Relaxed surfaces of B6As (R-3m)

Miller indices refer to the conventional cell with roughly a = 6.1 Å, c = 11.9 Å. A slab's termination, or an adsorbate's site, needn't be the most stable one. Unless it was free, the lattice is the bulk crystal's, which may come from another functional.

A (10-11) slab (12 As and 72 B atoms), relaxed in r2SCAN+rVV10:
84
Lattice="6.1268 0 0 0 8.6716 0 0 0 27.4403" pbc="T T F"
As 6.122 0.088 6.737
As 3.059 6.365 6.73
B 6.122 4.975 7.548
B 3.059 1.496 7.563
B 3.059 8.379 7.621
B 6.122 6.755 7.671
B 1.588 0.761 7.921
B 4.53 0.761 7.921
B 1.469 5.726 7.943
B 4.648 5.726 7.943
B 1.005 3.963 8.589
B 5.113 3.963 8.589
B 2.09 2.503 8.663
B 4.027 2.503 8.663
B 2.087 8.189 9.087
B 4.031 8.189 9.087
B 0.927 6.936 9.17
B 5.19 6.936 9.17
B 1.657 1.097 9.697
B 4.461 1.097 9.697
B 1.402 5.346 9.699
B 4.716 5.346 9.699
B 6.122 4.375 10.066
B 3.059 0.259 10.315
B 3.059 2.006 10.331
B 6.122 6.117 10.489
As 6.122 1.097 10.785
As 3.059 5.405 10.801
As 6.122 3.26 11.731
As 3.059 7.602 11.796
B 3.059 2.495 12.066
B 6.122 6.668 12.162
B 6.122 8.496 12.331
B 3.059 4.254 12.416
B 1.673 3.307 12.826
B 4.445 3.307 12.826
B 1.368 7.579 12.831
B 4.749 7.579 12.831
B 2.109 1.744 13.558
B 4.009 1.744 13.558
B 0.941 0.426 13.711
B 5.176 0.426 13.711
B 0.941 6.076 13.674
B 5.176 6.076 13.674
B 2.109 4.757 13.827
B 4.009 4.757 13.827
B 1.673 3.194 14.559
B 4.445 3.194 14.559
B 1.369 7.594 14.554
B 4.749 7.594 14.554
B 3.059 2.247 14.969
B 6.122 6.677 15.054
B 6.122 8.505 15.223
B 3.059 4.006 15.319
As 3.059 7.571 15.589
As 6.122 3.241 15.655
As 3.059 1.096 16.584
As 6.122 5.404 16.599
B 6.122 0.384 16.896
B 3.059 4.495 17.054
B 3.059 6.242 17.07
B 6.122 2.125 17.319
B 1.402 1.155 17.686
B 4.716 1.155 17.686
B 1.657 5.403 17.688
B 4.461 5.403 17.688
B 0.927 8.236 18.215
B 5.19 8.236 18.215
B 2.087 6.983 18.299
B 4.031 6.983 18.299
B 2.09 3.998 18.723
B 4.027 3.998 18.723
B 1.005 2.537 18.796
B 5.113 2.537 18.796
B 1.47 0.774 19.442
B 4.648 0.774 19.442
B 1.588 5.739 19.464
B 4.53 5.739 19.464
B 6.122 8.417 19.713
B 6.122 1.524 19.837
B 3.059 5.004 19.822
B 3.059 6.792 19.764
As 6.122 6.412 20.648
As 3.059 0.134 20.655

A (10-14) slab (8 As and 48 B atoms), relaxed in r2SCAN+rVV10 with the first 21 atoms held:
56
Lattice="6.1268 0 0 0 8.1068 0 0 0 24.0544" pbc="T T F"
As 0 5.217 10.402
B 0.949 0.58 10.482
B 5.178 0.58 10.482
B 3.063 6.107 10.615
B 1.382 2.28 10.763
B 4.744 2.28 10.763
B 0 3.301 10.953
B 0 0.191 11.932
B 1.382 1.211 12.122
B 4.744 1.211 12.122
B 3.063 5.491 12.27
B 0.949 2.911 12.404
B 5.178 2.911 12.404
As 0 6.382 12.483
As 3.063 0.587 12.993
B 2.115 4.057 13.073
B 4.012 4.057 13.073
B 0 1.477 13.206
B 1.681 5.757 13.354
B 4.446 5.757 13.354
B 3.063 6.777 13.544
B 0.861 4.175 7.1
B 5.266 4.175 7.1
As 0 7.917 7.087
B 1.341 2.626 7.173
B 4.786 2.626 7.173
B 3.063 6.544 7.44
As 3.063 1.776 7.622
B 2.012 5.276 7.853
B 4.115 5.276 7.853
B 0 2.226 8.095
B 1.584 7.051 8.167
B 4.543 7.051 8.167
B 3.063 8.002 8.35
B 3.063 4.858 9.288
B 1.655 5.893 9.514
B 4.472 5.893 9.514
B 0 1.908 9.73
As 3.063 2.903 9.825
B 2.116 7.584 9.817
B 4.011 7.584 9.817
B 3.063 3.659 14.552
B 0 0.816 14.737
B 1.594 4.649 14.75
B 4.533 4.649 14.75
B 2.052 6.428 14.99
B 4.075 6.428 14.99
As 3.063 1.723 15.164
B 3.063 5.139 15.444
B 0.874 7.563 15.539
B 5.253 7.563 15.539
B 1.334 1.088 15.843
B 4.793 1.088 15.843
B 0 2.101 15.982
As 0 4.127 15.971
B 0 0.485 16.634

A (02-21) slab (8 As and 48 B atoms), relaxed in r2SCAN+rVV10 with the first 21 atoms held:
56
Lattice="6.1268 0 0 -3.0634 8.1125 0 0 0 24.2366" pbc="T T F"
As 0 1.164 10.377
B 3.063 2.293 10.453
B -0.949 4.541 10.57
B 0.949 4.541 10.57
B 0 7.408 10.649
B -1.382 6.293 10.705
B 1.382 6.293 10.705
B -1.382 5.297 12.118
B 1.382 5.297 12.118
B 0 4.182 12.174
B -0.949 7.05 12.253
B 0.949 7.05 12.253
B 0 1.185 12.371
As 3.063 2.314 12.446
As 3.063 4.642 12.966
B 0 5.771 13.042
B 0 2.773 13.239
B -2.115 8.019 13.159
B 2.115 8.019 13.159
B 1.382 1.658 13.294
B 4.744 1.658 13.294
As -0.029 3.453 6.932
B 1.754 6.771 6.926
B 5.199 0.236 7.069
B 0.692 0.41 7.325
B 3.006 2.46 7.45
B 2.512 5.499 7.64
As 0.037 5.806 7.601
B 3.991 1.156 7.93
B 3.02 7.082 7.922
B 2.105 1.103 7.963
B 1.544 2.858 8.141
B 4.465 2.962 8.095
B 2.954 4.005 8.24
B 1.668 1.809 9.544
B 4.446 1.858 9.505
B 3.068 0.719 9.583
B 2.06 3.541 9.728
B 4.009 3.585 9.705
B 0.026 5.807 9.722
As 3.082 6.925 9.894
B 1.46 0.639 14.732
B 4.668 0.639 14.733
B 3.064 4.681 14.813
B 3.064 7.665 14.768
B 0.974 2.433 14.879
B 5.153 2.433 14.879
As 0 5.885 15.127
B 0.001 1.141 15.398
B 2.159 3.467 15.644
B 3.968 3.467 15.645
B 3.064 6.169 15.651
B -1.712 5.137 15.769
B 1.712 5.138 15.768
As 3.064 0.067 15.875
B 3.063 4.622 16.618

A (01-12) slab (6 As and 36 B atoms), relaxed in r2SCAN+rVV10:
42
Lattice="5.3088 0 0 0 6.1268 0 0 0 24.6157" pbc="T T F"
B 0.154 0 7.068
B 1.526 0.794 7.2
B 1.526 5.333 7.2
As 4.286 3.063 7.28
B 0.074 1.465 7.94
B 0.074 4.662 7.94
B 2.675 0 8.303
B 4.397 0 8.453
B 1.663 1.435 8.773
B 1.663 4.692 8.773
As 2.731 3.063 9.114
B 0.188 0.955 9.68
B 0.188 5.172 9.68
B 1.673 0 9.783
B 3.608 3.063 10.894
B 5.1 2.115 10.963
B 5.1 4.012 10.963
As 2.647 0 11.515
B 3.637 1.681 11.932
B 3.637 4.446 11.932
B 0.889 3.063 12.189
B 2.635 3.063 12.427
B 5.196 1.681 12.684
B 5.196 4.446 12.684
As 0.877 0 13.101
B 3.732 2.115 13.652
B 5.225 3.063 13.721
B 3.732 4.012 13.652
B 1.851 0 14.833
B 3.336 0.955 14.936
B 3.336 5.172 14.936
As 0.793 3.063 15.502
B 1.86 1.435 15.842
B 1.86 4.692 15.842
B 4.435 0 16.162
B 0.848 0 16.312
B 3.449 1.465 16.676
B 3.449 4.662 16.676
As 4.546 3.063 17.335
B 1.997 0.794 17.416
B 1.997 5.333 17.416
B 3.37 0 17.547

A (10-14) slab (16 As and 96 B atoms), relaxed in r2SCAN+rVV10 with the first 42 atoms held:
112
Lattice="8.1068 0 0 0 12.2535 0 0 0 24.2439" pbc="T T F"
As 1.74 3.063 10.591
As 1.74 9.19 10.591
B 5.211 2.115 10.671
B 5.211 4.012 10.671
B 5.211 8.241 10.671
B 5.211 10.139 10.671
B 2.631 0 10.805
B 2.631 6.127 10.805
B 6.911 1.681 10.953
B 6.911 4.446 10.953
B 6.911 7.808 10.953
B 6.911 10.572 10.953
B 7.931 3.063 11.142
B 7.931 9.19 11.142
B 4.821 3.063 12.122
B 4.821 9.19 12.122
B 5.842 1.681 12.311
B 5.842 4.446 12.311
B 5.842 7.808 12.311
B 5.842 10.572 12.311
B 2.015 0 12.46
B 2.015 6.127 12.46
B 7.542 2.115 12.593
B 7.542 4.012 12.593
B 7.542 8.241 12.593
B 7.542 10.139 12.593
As 2.905 3.063 12.673
As 2.905 9.19 12.673
As 5.217 0 13.182
As 5.217 6.127 13.182
B 0.58 0.949 13.262
B 0.58 5.178 13.262
B 0.58 7.076 13.262
B 0.58 11.305 13.262
B 6.107 3.063 13.396
B 6.107 9.19 13.396
B 2.28 1.382 13.544
B 2.28 4.744 13.544
B 2.28 7.509 13.544
B 2.28 10.871 13.544
B 3.301 0 13.733
B 3.301 6.127 13.733
As 4.266 3.063 7.301
B 7.283 7.853 7.344
B 0.726 8.331 7.286
As 4.401 9.19 7.273
B 0.726 10.049 7.286
B 7.283 10.527 7.344
B 0.735 2.187 7.446
B 0.735 3.94 7.446
B 7.242 1.751 7.451
B 7.242 4.376 7.451
B 3.081 6.143 7.617
B 3.081 12.237 7.617
As 6.416 6.136 7.831
As 6.416 12.244 7.831
B 1.798 7.161 8.049
B 1.798 11.22 8.049
B 1.805 0.992 8.054
B 6.098 3.063 8.113
B 1.805 5.135 8.054
B 6.843 9.19 8.266
B 3.53 1.454 8.356
B 7.632 3.063 8.376
B 3.53 4.672 8.356
B 3.571 7.606 8.36
B 3.571 10.774 8.36
B 4.526 0.002 8.541
B 4.526 6.125 8.541
B 1.377 6.142 9.492
B 1.377 12.239 9.492
B 2.406 1.394 9.71
B 2.406 4.732 9.71
B 2.416 7.538 9.708
B 2.416 10.842 9.708
B 6.525 3.063 9.914
B 6.535 9.19 9.91
B 4.103 0.949 10
B 4.103 5.178 10
As 7.546 6.131 10.039
B 4.109 7.077 10.008
B 4.109 11.303 10.008
As 7.546 12.249 10.039
B 0.171 6.139 14.744
B 0.171 12.241 14.744
B 1.182 1.441 14.924
B 1.182 4.686 14.924
B 1.17 7.603 14.933
B 5.448 9.19 14.915
B 1.17 10.778 14.933
B 5.537 3.063 14.984
B 2.95 1.002 15.182
B 2.95 5.125 15.182
B 2.95 7.143 15.177
B 2.95 11.237 15.177
As 6.338 0.043 15.385
As 6.338 6.084 15.385
B 1.661 6.139 15.637
B 1.661 12.241 15.637
B 4.092 8.316 15.72
B 4.092 10.064 15.72
B 4.117 2.133 15.762
B 4.117 3.993 15.762
As 0.464 3.063 15.89
B 5.727 7.851 16.01
B 5.727 10.53 16.01
B 5.667 1.745 16.155
B 5.667 4.382 16.155
As 0.649 9.19 16.154
B 6.732 9.19 16.159
B 6.69 3.063 16.331
B 5.124 9.19 16.807

A (10-14) slab (8 As and 48 B atoms), relaxed in r2SCAN+rVV10:
56
Lattice="6.1268 0 0 0 8.1068 0 0 0 23.2642" pbc="T T F"
As 3.063 4.294 7.303
B 2.164 0.759 7.414
B 3.962 0.759 7.414
B 1.725 7.259 7.438
B 4.402 7.259 7.438
B 0 3.135 7.616
As 0 6.44 7.887
B 0.986 1.828 8.041
B 5.141 1.828 8.041
B 3.063 6.141 8.101
B 3.063 7.7 8.262
B 1.457 3.558 8.374
B 4.67 3.558 8.374
B 0 4.543 8.587
B 0 1.38 9.49
B 1.394 2.412 9.704
B 4.732 2.412 9.704
B 3.063 6.431 9.895
B 0.947 4.088 10.045
B 5.179 4.088 10.045
As 0 7.543 10.031
As 3.063 1.759 10.561
B 0 2.644 10.786
B 2.094 5.169 10.775
B 4.033 5.169 10.775
B 1.669 6.873 10.917
B 4.457 6.873 10.917
B 3.063 7.91 11.024
B 3.063 4.842 12.241
B 1.669 5.88 12.347
B 4.457 5.88 12.347
B 0 2.001 12.478
B 2.094 7.583 12.489
B 4.033 7.583 12.489
As 3.063 2.887 12.704
B 0.947 0.557 13.219
B 5.179 0.557 13.219
As 0 5.209 13.233
B 3.063 6.321 13.369
B 1.394 2.234 13.56
B 4.732 2.234 13.56
B 0 3.266 13.774
B 0 0.102 14.678
B 1.457 1.087 14.89
B 4.67 1.087 14.89
B 3.063 5.053 15.002
B 0.986 2.818 15.223
B 5.141 2.818 15.223
B 3.063 6.611 15.164
As 0 6.312 15.377
B 0 1.511 15.648
B 2.164 3.887 15.85
B 3.962 3.887 15.85
B 1.725 5.493 15.826
B 4.402 5.493 15.826
As 3.063 0.351 15.961

A (10-11) slab (20 As and 120 B atoms), relaxed in r2SCAN+rVV10 with the first 56 atoms held:
140
Lattice="6.1268 0 0 0 8.6716 0 0 0 37.1291" pbc="T T F"
B 0.949 0.43 13.794
B 5.178 0.43 13.794
B 2.115 4.766 13.794
B 4.012 4.766 13.794
B 1.681 3.235 14.584
B 4.446 3.235 14.584
B 1.382 7.57 14.584
B 4.744 7.57 14.584
B 3.063 2.303 15.042
B 0 6.639 15.042
B 3.063 4.096 15.295
B 0 8.431 15.295
As 0 3.254 15.656
As 3.063 7.59 15.656
As 3.063 1.096 16.629
As 0 5.432 16.629
B 0 0.254 16.99
B 3.063 4.59 16.99
B 0 2.047 17.243
B 3.063 6.383 17.243
B 1.382 1.115 17.701
B 4.744 1.115 17.701
B 1.681 5.451 17.701
B 4.446 5.451 17.701
B 2.115 3.92 18.49
B 4.012 3.92 18.49
B 0.949 8.256 18.49
B 5.178 8.256 18.49
B 0.949 2.602 18.639
B 5.178 2.602 18.639
B 2.115 6.937 18.639
B 4.012 6.937 18.639
B 1.382 1.07 19.429
B 4.744 1.07 19.429
B 1.681 5.406 19.429
B 4.446 5.406 19.429
B 0 0.139 19.887
B 3.063 4.475 19.887
B 0 1.931 20.139
B 3.063 6.267 20.139
As 3.063 1.09 20.5
As 0 5.425 20.5
As 3.063 3.267 21.473
As 0 7.603 21.473
B 0 2.426 21.834
B 3.063 6.762 21.834
B 0 4.218 22.087
B 3.063 8.554 22.087
B 1.382 3.287 22.545
B 4.744 3.287 22.545
B 1.681 7.623 22.545
B 4.446 7.623 22.545
B 0.949 1.755 23.335
B 5.178 1.755 23.335
B 2.115 6.091 23.335
B 4.012 6.091 23.335
As 0 0.099 6.761
As 3.063 6.372 6.75
B 3.063 1.505 7.593
B 0 4.981 7.57
B 3.063 8.389 7.642
B 0 6.761 7.688
B 1.592 0.77 7.948
B 4.535 0.77 7.948
B 1.473 5.732 7.962
B 4.654 5.732 7.962
B 1.008 3.97 8.618
B 5.119 3.97 8.618
B 2.093 2.507 8.695
B 4.034 2.507 8.695
B 2.092 8.193 9.107
B 4.035 8.193 9.107
B 0.931 6.944 9.186
B 5.195 6.944 9.186
B 1.66 1.097 9.726
B 4.467 1.097 9.726
B 1.405 5.358 9.719
B 4.722 5.358 9.719
B 0 4.389 10.095
B 3.063 0.257 10.337
B 3.063 1.998 10.365
B 0 6.137 10.508
As 0 1.101 10.82
As 3.063 5.413 10.814
As 0 3.262 11.754
As 3.063 7.612 11.825
B 3.063 2.482 12.098
B 0 6.696 12.179
B 3.063 4.238 12.407
B 0 8.527 12.391
B 1.679 3.297 12.845
B 4.448 3.297 12.845
B 1.375 7.601 12.864
B 4.752 7.601 12.864
B 2.115 1.756 13.629
B 4.012 1.756 13.629
B 0.95 6.078 13.663
B 5.177 6.078 13.663
B 2.115 0.431 23.5
B 4.012 0.431 23.5
B 0.95 4.78 23.466
B 5.177 4.78 23.466
B 1.375 3.257 24.265
B 4.751 3.257 24.265
B 1.679 7.561 24.284
B 4.448 7.561 24.284
B 0 2.33 24.738
B 3.063 6.62 24.722
B 0 4.162 24.95
B 3.063 8.375 25.031
As 3.063 3.246 25.304
As 0 7.596 25.375
As 0 1.085 26.308
As 3.063 5.445 26.315
B 0 4.721 26.621
B 3.063 0.188 26.764
B 3.063 1.929 26.792
B 0 6.468 27.034
B 1.66 1.088 27.403
B 4.467 1.088 27.403
B 1.405 5.499 27.41
B 4.721 5.499 27.41
B 0.931 3.913 27.943
B 5.195 3.913 27.943
B 2.091 2.664 28.022
B 4.035 2.664 28.022
B 2.093 8.35 28.435
B 4.034 8.35 28.435
B 1.008 6.887 28.511
B 5.119 6.887 28.511
B 1.592 1.415 29.182
B 4.535 1.415 29.182
B 1.473 5.125 29.167
B 4.653 5.125 29.167
B 0 4.096 29.44
B 3.063 0.68 29.537
B 3.063 2.467 29.487
B 0 5.876 29.559
As 0 2.087 30.369
As 3.063 4.484 30.379
